Relaxed crystal structures

Cs2LiCr(CN)6 (Fm-3m), relaxed in r2SCAN:
{"group": "Fm-3m", "cell": {"a": 10.766}, "sites": [["Cs", "8c", 0.25, 0.25, 0.25], ["Li", "4a", 0, 0, 0], ["Cr", "4b", 0.5, 0.5, 0.5], ["C", "24e", 0.3106, 0, 0], ["N", "24e", 0.2026, 0, 0]]}

NaSCN (R3m), relaxed in r2SCAN:
{"group": "R3m", "cell": {"a": 4.046, "c": 16.588}, "sites": [["Na", "3a", 0, 0, 0], ["S", "3a", 0, 0, 0.4344], ["C", "3a", 0, 0, 0.5319], ["N", "3a", 0, 0, 0.6033]]}

KSCN (Cm), relaxed in r2SCAN:
{"group": "Cm", "cell": {"a": 8.083, "b": 4.564, "c": 5.754, "beta": 73.03}, "sites": [["K", "2a", 0, 0, 0], ["S", "2a", 0.5997, 0, 0.3399], ["C", "2a", 0.4594, 0, 0.608], ["N", "2a", 0.3609, 0, 0.805]]}

RbSCN (R3m), relaxed in r2SCAN:
{"group": "R3m", "cell": {"a": 6.096, "c": 9.171}, "sites": [["Rb", "3a", 0, 0, 0], ["S", "3a", 0, 0, 0.3793], ["C", "3a", 0, 0, 0.5575], ["N", "3a", 0, 0, 0.6857]]}

RbSCN (Pmc21), relaxed in PBEsol:
{"group": "Pmc2_1", "cell": {"a": 4.065, "b": 6.755, "c": 6.724}, "sites": [["Rb", "2a", 0, 0.1994, 0], ["C", "2b", 0.5, 0.2349, 0.4605], ["N", "2b", 0.5, 0.1135, 0.3326], ["S", "2b", 0.5, 0.4008, 0.6371]]}

LiCaC2N (Cm), relaxed in r2SCAN:
{"group": "Cm", "cell": {"a": 6.435, "b": 3.692, "c": 5.425, "beta": 104.46}, "sites": [["Ca", "2a", 0, 0, 0], ["Li", "2a", 0.7694, 0, 0.4244], ["C", "2a", 0.3889, 0, 0.2991], ["C", "2a", 0.4942, 0, 0.5372], ["N", "2a", 0.6197, 0, 0.7582]]}

Li3Ca4C6N3(CN2) (Cm), relaxed in r2SCAN:
{"group": "Cm", "cell": {"a": 6.425, "b": 3.689, "c": 20.7, "beta": 89.46}, "sites": [["Ca", "2a", 0, 0, 0], ["Ca", "2a", 0.7812, 0, 0.2544], ["Ca", "2a", 0.5622, 0, 0.5085], ["Ca", "2a", 0.3414, 0, 0.7631], ["Li", "2a", 0.6776, 0, 0.1081], ["Li", "2a", 0.4583, 0, 0.3622], ["Li", "2a", 0.2393, 0, 0.6163], ["C", "2a", 0.3242, 0, 0.0759], ["C", "2a", 0.377, 0, 0.1364], ["N", "2a", 0.4536, 0, 0.1925], ["C", "2a", 0.1048, 0, 0.33], ["C", "2a", 0.1578, 0, 0.3905], ["N", "2a", 0.2347, 0, 0.4466], ["C", "2a", 0.8859, 0, 0.5841], ["C", "2a", 0.9385, 0, 0.6446], ["N", "2a", 0.0144, 0, 0.7008], ["N", "2a", 0.6717, 0, 0.8231], ["C", "2a", 0.6699, 0, 0.8823], ["N", "2a", 0.6682, 0, 0.9418]]}

Li5Ca3C6N3(CN2) (Cm), relaxed in r2SCAN:
{"group": "Cm", "cell": {"a": 6.413, "b": 3.675, "c": 20.643, "beta": 89.42}, "sites": [["Ca", "2a", 0, 0, 0], ["Ca", "2a", 0.7794, 0, 0.2554], ["Ca", "2a", 0.5591, 0, 0.5106], ["Li", "2a", 0.6605, 0, 0.7257], ["Li", "2a", -0.0013, 0, 0.7993], ["Li", "2a", 0.6773, 0, 0.1086], ["Li", "2a", 0.4563, 0, 0.3638], ["Li", "2a", 0.2463, 0, 0.6221], ["C", "2a", 0.3244, 0, 0.0761], ["C", "2a", 0.3764, 0, 0.1368], ["N", "2a", 0.4523, 0, 0.1932], ["C", "2a", 0.1033, 0, 0.3313], ["C", "2a", 0.1554, 0, 0.392], ["N", "2a", 0.2315, 0, 0.4484], ["C", "2a", 0.8799, 0, 0.5861], ["C", "2a", 0.939, 0, 0.6461], ["N", "2a", 0.0157, 0, 0.7024], ["N", "2a", 0.6649, 0, 0.8219], ["C", "2a", 0.6668, 0, 0.8812], ["N", "2a", 0.6688, 0, 0.941]]}

LiCaC2N (C2/m), relaxed in r2SCAN:
{"group": "C2/m", "cell": {"a": 6.439, "b": 3.688, "c": 10.869, "beta": 104.56}, "sites": [["Ca", "2a", 0, 0, 0], ["Ca", "2c", 0, 0, 0.5], ["Li", "4i", 0.7718, 0, 0.2115], ["C", "4i", 0.3897, 0, 0.1468], ["C", "4i", 0.4951, 0, 0.2659], ["N", "4i", 0.6194, 0, 0.3764]]}
